Relaxed crystal structures

LaZn2Al2 (I4/mmm), relaxed in PBE:
{"group": "I4/mmm", "cell": {"a": 4.27, "c": 11.003}, "sites": [["La", "2a", 0, 0, 0], ["Al", "4d", 0, 0.5, 0.25], ["Zn", "4e", 0, 0, 0.3867]]}

La3Ni4Zn4 (Immm), relaxed in PBE:
{"group": "Immm", "cell": {"a": 13.943, "b": 7.313, "c": 4.064}, "sites": [["La", "2d", 0.5, 0, 0.5], ["La", "4e", 0.1275, 0, 0], ["Zn", "8n", 0.3286, 0.1866, 0], ["Ni", "4f", 0.2193, 0.5, 0], ["Ni", "4h", 0, 0.1842, 0.5]]}

La3Ni2Zn6 (Immm), relaxed in PBE:
{"group": "Immm", "cell": {"a": 14.39, "b": 7.641, "c": 4.076}, "sites": [["La", "2d", 0.5, 0, 0.5], ["La", "4e", 0.1474, 0, 0], ["Zn", "8n", 0.3355, 0.1833, 0], ["Ni", "4f", 0.2101, 0.5, 0], ["Zn", "4h", 0, 0.1716, 0.5]]}

La3Zn11 (Immm), relaxed in PBE:
{"group": "Immm", "cell": {"a": 4.551, "b": 8.956, "c": 13.588}, "sites": [["La", "2a", 0, 0, 0], ["La", "4i", 0, 0, 0.2965], ["Zn", "2d", 0.5, 0, 0.5], ["Zn", "4h", 0, 0.1837, 0.5], ["Zn", "8l", 0, 0.3585, 0.3437], ["Zn", "8l", 0, 0.282, 0.1395]]}

La4Ni3Zn5 (Pm), relaxed in PBE:
{"group": "Pm", "cell": {"a": 7.076, "b": 4.404, "c": 7.919, "beta": 88.45}, "sites": [["La", "1a", 0.034, 0, 0.693], ["La", "1a", 0.5205, 0, 0.7953], ["La", "1b", 0.9745, 0.5, 0.3229], ["La", "1b", 0.4552, 0.5, 0.19], ["Zn", "1a", 0.1643, 0, 0.071], ["Zn", "1a", 0.65, 0, 0.4309], ["Zn", "1b", 0.8437, 0.5, 0.9261], ["Zn", "1b", 0.3479, 0.5, 0.5671], ["Zn", "1a", 0.7881, 0, 0.1], ["Ni", "1a", 0.2747, 0, 0.394], ["Ni", "1b", 0.2199, 0.5, 0.8925], ["Ni", "1b", 0.7255, 0.5, 0.6056]]}

La2Ni4Zn3 (R-3m), relaxed in PBE:
{"group": "R-3m", "cell": {"a": 5.23, "c": 38.295}, "sites": [["La", "6c", 0, 0, 0.0467], ["La", "6c", 0, 0, 0.1543], ["Ni", "3b", 0, 0, 0.5], ["Ni", "6c", 0, 0, 0.282], ["Ni", "6c", 0, 0, 0.3846], ["Ni", "9e", 0.5, 0, 0], ["Zn", "18h", 0.4978, 0.5022, 0.1041]]}
